Relaxed structures from a DFT study of a free-standing (110) film of 8 cation layers cut from polar orthorhombic (Pca21) HfO2; polar axis c, with 3 HCl taken up on each face per 36 Å² cell

They can include metastable forms, forms that only their symmetry keeps from distorting, and reference structures, such as a clean host or a free molecule. Many lattices were held, and may come from another functional. Learned potentials proposed many of the starting structures, and made any amorphous part.

A film (6 Cl, 6 H, 16 Hf and 32 O atoms), relaxed in r2SCAN+rVV10:
60
Lattice="5.0381 0 0 0 7.2419 0 0 0 32.8" pbc="T T F"
Cl 3.696 5.354 6.978
H 2.64 4.611 7.14
Cl 0.892 0.046 8.006
Cl 1.321 3.206 7.992
H 3.449 0.987 9.135
H 4.487 5.242 9.107
O 3.167 0.706 10.015
O 4.947 5.209 9.974
Hf 1.272 7.019 10.325
Hf 1.315 3.563 10.35
O 2.381 5.331 10.374
O 0.575 1.71 10.803
O 3.09 3.176 11.279
Hf 3.751 5.201 11.85
Hf 3.846 1.432 11.943
O 0.032 6.811 12.085
O 0.473 4.05 12.195
O 2.547 7.064 12.212
O 0.013 1.737 13.615
O 3.014 4.64 13.648
O 2.532 1.909 13.755
Hf 1.276 0.051 13.862
Hf 1.243 3.548 14.018
O 0.529 5.503 14.496
O 3.072 6.992 14.96
Hf 3.768 1.69 15.461
Hf 3.768 5.195 15.582
O 5.022 3.366 15.72
O 0.567 0.649 15.796
O 2.503 3.502 15.846
O 5.028 5.53 17.232
O 3.093 1.151 17.287
O 2.503 5.659 17.371
Hf 1.247 3.833 17.504
Hf 1.259 0.103 17.611
O 0.562 2.035 18.141
O 3.048 3.525 18.583
Hf 3.759 5.477 19.069
Hf 3.812 1.748 19.239
O 0.028 7.112 19.32
O 2.543 0.07 19.45
O 0.466 4.363 19.436
O 0.006 1.91 20.944
O 2.938 5.021 20.868
O 2.521 2.236 20.984
Hf 1.339 0.319 21.094
Hf 1.2 3.833 21.246
O 0.55 5.856 21.804
O 3.184 0.111 22.209
O 4.817 3.69 22.677
Hf 3.648 2.06 22.81
Hf 3.787 5.479 22.751
O 2.362 3.848 23.093
Cl 0.893 1.039 23.557
H 1.814 3.886 23.997
Cl 3.724 5.887 25.065
Cl 3.553 2.07 25.26
H 0.302 3.535 25.342
O 1.174 3.963 25.292
H 1.772 3.414 25.822

A film (6 Cl, 6 H, 16 Hf and 32 O atoms), relaxed in r2SCAN+rVV10:
60
Lattice="5.0381 0 0 0 7.2419 0 0 0 32.6" pbc="T T F"
H 4.289 5.598 7.013
H 2.82 5.501 7.501
O 3.687 5.063 7.552
Cl 1.036 6.957 7.576
Cl 1.2 3.141 7.775
H 4.329 5.146 8.843
Cl 3.413 0.75 9.282
O 4.878 5.185 9.747
Hf 1.126 6.971 10.027
Hf 1.264 3.553 10.089
O 2.295 5.343 10.163
O 0.665 1.678 10.631
O 3.067 3.176 11.031
Hf 3.716 5.199 11.594
Hf 3.856 1.471 11.744
O 0 6.795 11.854
O 2.524 7.122 11.897
O 0.416 4.009 11.971
O 0.019 1.719 13.389
O 2.981 4.669 13.404
O 2.542 1.92 13.519
Hf 1.289 0.042 13.598
Hf 1.236 3.555 13.772
O 0.523 5.507 14.253
O 3.075 6.996 14.704
Hf 3.771 1.687 15.23
Hf 3.764 5.198 15.338
O 5.019 3.37 15.471
O 0.572 0.644 15.55
O 2.504 3.504 15.608
O 3.09 1.146 17.048
O 5.023 5.529 16.992
O 2.499 5.662 17.127
Hf 1.245 3.833 17.26
Hf 1.253 0.103 17.368
O 0.555 2.036 17.894
O 3.042 3.525 18.344
Hf 3.754 5.477 18.827
Hf 3.807 1.748 18.999
O 0.022 7.112 19.079
O 2.537 0.07 19.21
O 0.462 4.363 19.195
O 2.934 5.022 20.628
O 0.001 1.911 20.703
O 2.516 2.236 20.743
Hf 1.335 0.319 20.854
Hf 1.195 3.834 21.006
O 0.545 5.857 21.565
O 3.179 0.111 21.968
O 4.812 3.69 22.437
Hf 3.781 5.479 22.511
Hf 3.643 2.061 22.569
O 2.357 3.848 22.852
Cl 0.888 1.04 23.317
H 1.808 3.885 23.756
Cl 3.715 5.89 24.825
Cl 3.549 2.074 25.019
O 1.162 3.967 25.045
H 0.297 3.524 25.093
H 1.764 3.436 25.587

A film (6 Cl, 6 H, 16 Hf and 32 O atoms), relaxed in r2SCAN+rVV10:
60
Lattice="5.0381 0 0 0 7.2419 0 0 0 32" pbc="T T F"
H 4.288 5.59 7.021
H 2.819 5.507 7.51
O 3.682 5.062 7.562
Cl 1.032 6.955 7.582
Cl 1.193 3.14 7.781
H 4.325 5.146 8.851
Cl 3.409 0.75 9.287
O 4.875 5.184 9.755
Hf 1.122 6.971 10.033
Hf 1.26 3.553 10.095
O 2.292 5.343 10.17
O 0.662 1.678 10.636
O 3.062 3.176 11.04
Hf 3.712 5.199 11.601
Hf 3.853 1.471 11.75
O 5.035 6.794 11.86
O 2.522 7.122 11.904
O 0.412 4.008 11.978
O 0.016 1.719 13.394
O 2.978 4.669 13.412
O 2.539 1.92 13.528
Hf 1.286 0.041 13.604
Hf 1.234 3.556 13.777
O 0.519 5.507 14.26
O 3.067 6.995 14.714
Hf 3.769 1.686 15.237
Hf 3.763 5.201 15.35
O 5.017 3.369 15.473
O 0.563 0.639 15.555
O 2.504 3.508 15.619
O 5.016 5.521 17
O 3.08 1.151 17.051
O 2.496 5.661 17.145
Hf 1.242 3.835 17.261
Hf 1.247 0.099 17.37
O 0.543 2.038 17.888
O 3.028 3.53 18.38
Hf 3.741 5.478 18.863
Hf 3.808 1.745 19.004
O 0.022 7.099 19.075
O 2.535 0.072 19.213
O 0.463 4.374 19.199
O 0.011 1.885 20.671
O 2.956 5.049 20.697
O 2.505 2.245 20.763
Hf 1.337 0.306 20.856
Hf 1.202 3.867 20.985
O 0.539 5.873 21.594
O 3.196 0.111 21.965
O 4.737 3.684 22.301
Hf 3.63 2.051 22.545
Hf 3.81 5.507 22.648
O 2.339 3.871 22.916
Cl 0.809 1.075 23.308
H 1.735 3.906 23.69
O 2.693 6.22 24.355
H 1.762 5.94 24.586
Cl 0.143 5.051 24.79
H 2.886 7.092 24.762
Cl 3.364 1.907 24.979
